Relaxed structures: Cmcm Nb2B3(010) on Fm-3m Cu(111)

6 cells of Nb2B3(010) on 11 of Cu(111), with [100] along [2-31]; the film is strained by +2.4% and −4.2% in the plane and +0.6% along its normal. The learned potential PET-MAD placed the film on the substrate, for up to three pairs of terminations. DFT then relaxed up to 6 Å on each side of the interface, with the rest of the substrate held and the rest of the film rigid, and the same atoms of each slab alone.

The interface (72 B, 66 Cu and 48 Nb atoms), relaxed in r2SCAN+rVV10:
186
Lattice="-1.262 6.5574 0 -8.8338 -2.1858 0 0 0 43.2" pbc="T T F"
Cu -7.571 -1.462 6.55
Cu -8.833 0.724 6.55
Cu -6.309 0.724 6.55
Cu -3.785 0.724 6.55
Cu -1.261 0.724 6.55
Cu -7.571 2.909 6.55
Cu -5.047 2.909 6.55
Cu -2.523 2.909 6.55
Cu -6.309 5.095 6.55
Cu -3.785 5.095 6.55
Cu -1.261 5.095 6.55
Cu -8.834 -0.734 8.577
Cu -6.31 -0.734 8.577
Cu -3.786 -0.734 8.577
Cu -7.572 1.452 8.577
Cu -5.048 1.452 8.577
Cu -2.524 1.452 8.577
Cu -8.834 3.638 8.577
Cu -6.31 3.638 8.577
Cu -3.786 3.638 8.577
Cu -1.262 3.638 8.577
Cu -2.524 5.824 8.577
Cu -8.829 -2.184 10.61
Cu -7.567 0.002 10.61
Cu -5.043 0.002 10.61
Cu -2.519 0.002 10.61
Cu -8.829 2.188 10.61
Cu -6.305 2.188 10.61
Cu -3.781 2.188 10.61
Cu -1.257 2.188 10.61
Cu -7.567 4.374 10.61
Cu -5.043 4.374 10.61
Cu -2.519 4.374 10.61
Cu -7.55 -1.473 12.64
Cu -5.036 2.897 12.647
Cu -2.498 2.908 12.637
Cu -6.288 5.096 12.646
Cu -8.815 0.731 12.664
Cu -6.307 0.742 12.684
Cu -3.798 0.731 12.668
Cu -1.262 0.713 12.656
Cu -7.582 2.905 12.668
Cu -3.773 5.111 12.676
Cu -1.266 5.109 12.682
Cu -8.801 -0.782 14.626
Cu -6.295 3.594 14.64
Cu -3.746 3.605 14.636
Cu -6.276 -0.747 14.662
Cu -3.778 -0.705 14.725
Cu -2.534 1.419 14.668
Cu -8.851 3.609 14.748
Cu -1.237 3.647 14.698
Cu -5.069 1.442 14.805
Cu -7.572 1.479 14.784
Cu -2.537 5.838 14.821
Cu -7.58 -0.065 16.631
Cu -1.233 2.106 16.554
Cu -7.511 4.321 16.63
Cu -5.027 4.323 16.557
Cu -3.714 2.157 16.747
Cu -2.546 4.291 16.749
Cu -5.087 -0.087 16.902
Cu -10.017 4.364 16.919
Cu -8.866 2.069 17.113
Cu -6.241 2.201 17.126
Cu -2.506 -0.055 17.206
Nb -1.339 1.943 19.041
Nb -4.905 4.486 19.041
Nb -7.212 0.485 19.073
Nb -4.286 1.21 19.098
Nb -7.868 3.758 19.072
Nb -1.962 5.222 19.099
B -8.386 -1.517 19.876
B -5.432 -0.796 19.877
B -2.493 -0.063 19.855
B -9.008 1.757 19.863
B -6.073 2.487 19.862
B -3.123 3.215 19.881
B -6.909 -1.157 20.749
B -3.96 -0.432 20.746
B -1.024 0.307 20.747
B -7.54 2.123 20.748
B -4.598 2.855 20.748
B -1.647 3.576 20.748
Nb -8.696 0.118 21.696
Nb -5.752 0.845 21.697
Nb -2.807 1.579 21.696
Nb -9.327 3.4 21.697
Nb -6.382 4.127 21.696
Nb -3.438 4.852 21.697
B -6.908 -1.156 22.597
B -3.962 -0.427 22.595
B -1.021 0.301 22.595
B -7.539 2.123 22.595
B -4.596 2.851 22.596
B -1.649 3.58 22.596
B -8.382 -1.519 23.483
B -5.435 -0.793 23.483
B -2.491 -0.063 23.483
B -9.011 1.757 23.483
B -6.068 2.488 23.483
B -3.122 3.215 23.482
Nb -7.224 0.483 24.375
Nb -4.279 1.212 24.375
Nb -1.335 1.94 24.375
Nb -7.855 3.762 24.375
Nb -4.91 4.49 24.375
Nb -1.966 5.219 24.375
B -8.38 -1.52 25.297
B -5.436 -0.792 25.297
B -2.491 -0.063 25.297
B -9.011 1.759 25.297
B -6.067 2.487 25.297
B -3.122 3.216 25.297
B -6.908 -1.155 26.253
B -3.964 -0.427 26.253
B -1.019 0.302 26.253
B -7.539 2.123 26.253
B -4.595 2.852 26.253
B -1.65 3.581 26.253
Nb -8.696 0.12 26.99
Nb -5.752 0.848 26.99
Nb -2.807 1.577 26.99
Nb -9.327 3.398 26.99
Nb -6.383 4.127 26.99
Nb -3.438 4.856 26.99
Nb -6.908 -1.155 28.859
Nb -3.963 -0.426 28.859
Nb -1.019 0.302 28.859
Nb -7.539 2.124 28.859
Nb -4.595 2.853 28.859
Nb -1.65 3.581 28.859
B -8.697 0.12 29.595
B -5.752 0.848 29.595
B -2.807 1.577 29.595
B -9.328 3.399 29.595
B -6.383 4.127 29.595
B -3.438 4.856 29.595
B -7.224 0.484 30.551
B -4.279 1.212 30.551
B -1.335 1.941 30.551
B -7.855 3.763 30.551
B -4.91 4.491 30.551
B -1.966 5.22 30.551
Nb -8.381 -1.52 31.474
Nb -5.436 -0.792 31.474
Nb -2.492 -0.063 31.474
Nb -9.012 1.758 31.474
Nb -6.067 2.487 31.474
Nb -3.123 3.216 31.474
B -7.224 0.482 32.347
B -4.28 1.21 32.347
B -1.335 1.939 32.347
B -7.855 3.76 32.347
B -4.911 4.489 32.347
B -1.966 5.218 32.347
B -8.697 0.118 33.248
B -5.753 0.846 33.248
B -2.808 1.575 33.248
B -9.328 3.396 33.248
B -6.384 4.125 33.248
B -3.439 4.854 33.248
Nb -6.909 -1.158 34.131
Nb -3.964 -0.429 34.131
Nb -1.02 0.299 34.131
Nb -7.54 2.121 34.131
Nb -4.595 2.849 34.131
Nb -1.651 3.578 34.131
B -8.695 0.118 35.059
B -5.751 0.846 35.059
B -2.806 1.575 35.059
B -9.326 3.396 35.059
B -6.382 4.125 35.059
B -3.437 4.853 35.059
B -7.223 0.48 35.988
B -4.279 1.209 35.988
B -1.334 1.937 35.988
B -7.854 3.759 35.988
B -4.91 4.487 35.988
B -1.965 5.216 35.988
Nb -8.38 -1.52 36.706
Nb -5.435 -0.791 36.706
Nb -2.491 -0.063 36.706
Nb -9.011 1.759 36.706
Nb -6.066 2.487 36.706
Nb -3.122 3.216 36.706

The strained slab of Cmcm Nb2B3(010) alone (72 B and 48 Nb atoms), relaxed in r2SCAN+rVV10:
120
Lattice="-1.262 6.5574 0 -8.8338 -2.1858 0 0 0 30.72" pbc="T T F"
Nb -7.217 0.481 6.566
Nb -4.273 1.21 6.566
Nb -1.328 1.938 6.566
Nb -7.848 3.76 6.566
Nb -4.904 4.488 6.566
Nb -1.959 5.217 6.566
B -8.374 -1.523 7.26
B -5.429 -0.794 7.26
B -2.485 -0.065 7.26
B -9.005 1.756 7.26
B -6.06 2.485 7.26
B -3.116 3.213 7.26
B -6.902 -1.158 8.166
B -3.957 -0.43 8.166
B -1.013 0.299 8.166
B -7.533 2.12 8.166
B -4.588 2.849 8.166
B -1.644 3.578 8.166
Nb -8.69 0.117 9.125
Nb -5.745 0.845 9.125
Nb -2.8 1.574 9.125
Nb -9.321 3.395 9.125
Nb -6.376 4.124 9.125
Nb -3.432 4.853 9.125
B -6.902 -1.158 10.027
B -3.957 -0.43 10.027
B -1.013 0.299 10.027
B -7.533 2.12 10.027
B -4.588 2.849 10.027
B -1.644 3.578 10.027
B -8.374 -1.523 10.913
B -5.429 -0.794 10.913
B -2.485 -0.065 10.913
B -9.005 1.756 10.913
B -6.061 2.485 10.913
B -3.116 3.213 10.913
Nb -7.217 0.481 11.811
Nb -4.273 1.209 11.811
Nb -1.328 1.938 11.811
Nb -7.848 3.76 11.811
Nb -4.904 4.488 11.811
Nb -1.959 5.217 11.811
B -8.374 -1.522 12.733
B -5.429 -0.794 12.733
B -2.485 -0.065 12.733
B -9.005 1.756 12.733
B -6.06 2.485 12.733
B -3.115 3.213 12.733
B -6.902 -1.158 13.689
B -3.957 -0.429 13.689
B -1.013 0.3 13.689
B -7.533 2.121 13.689
B -4.588 2.85 13.689
B -1.644 3.578 13.689
Nb -8.69 0.118 14.426
Nb -5.745 0.846 14.426
Nb -2.801 1.575 14.426
Nb -9.321 3.396 14.426
Nb -6.376 4.125 14.426
Nb -3.432 4.853 14.426
Nb -6.902 -1.157 16.295
Nb -3.957 -0.428 16.295
Nb -1.012 0.3 16.295
Nb -7.532 2.122 16.295
Nb -4.588 2.85 16.295
Nb -1.643 3.579 16.295
B -8.69 0.118 17.031
B -5.745 0.846 17.031
B -2.801 1.575 17.031
B -9.321 3.396 17.031
B -6.376 4.125 17.031
B -3.432 4.854 17.031
B -7.217 0.482 17.987
B -4.273 1.21 17.987
B -1.328 1.939 17.987
B -7.848 3.76 17.987
B -4.904 4.489 17.987
B -1.959 5.218 17.987
Nb -8.374 -1.523 18.91
Nb -5.43 -0.794 18.91
Nb -2.485 -0.065 18.91
Nb -9.005 1.756 18.91
Nb -6.06 2.485 18.91
Nb -3.116 3.213 18.91
B -7.218 0.479 19.784
B -4.273 1.208 19.784
B -1.329 1.937 19.784
B -7.849 3.758 19.784
B -4.904 4.487 19.784
B -1.96 5.215 19.784
B -8.691 0.115 20.685
B -5.746 0.844 20.685
B -2.801 1.573 20.685
B -9.322 3.394 20.685
B -6.377 4.123 20.685
B -3.432 4.851 20.685
Nb -6.902 -1.16 21.568
Nb -3.958 -0.432 21.568
Nb -1.013 0.297 21.568
Nb -7.533 2.119 21.568
Nb -4.589 2.847 21.568
Nb -1.644 3.576 21.568
B -8.689 0.115 22.496
B -5.744 0.844 22.496
B -2.8 1.573 22.496
B -9.32 3.394 22.496
B -6.375 4.122 22.496
B -3.43 4.851 22.496
B -7.217 0.478 23.425
B -4.272 1.207 23.425
B -1.328 1.935 23.425
B -7.848 3.757 23.425
B -4.903 4.485 23.425
B -1.959 5.214 23.425
Nb -8.373 -1.522 24.142
Nb -5.429 -0.794 24.142
Nb -2.484 -0.065 24.142
Nb -9.004 1.756 24.142
Nb -6.06 2.485 24.142
Nb -3.115 3.214 24.142
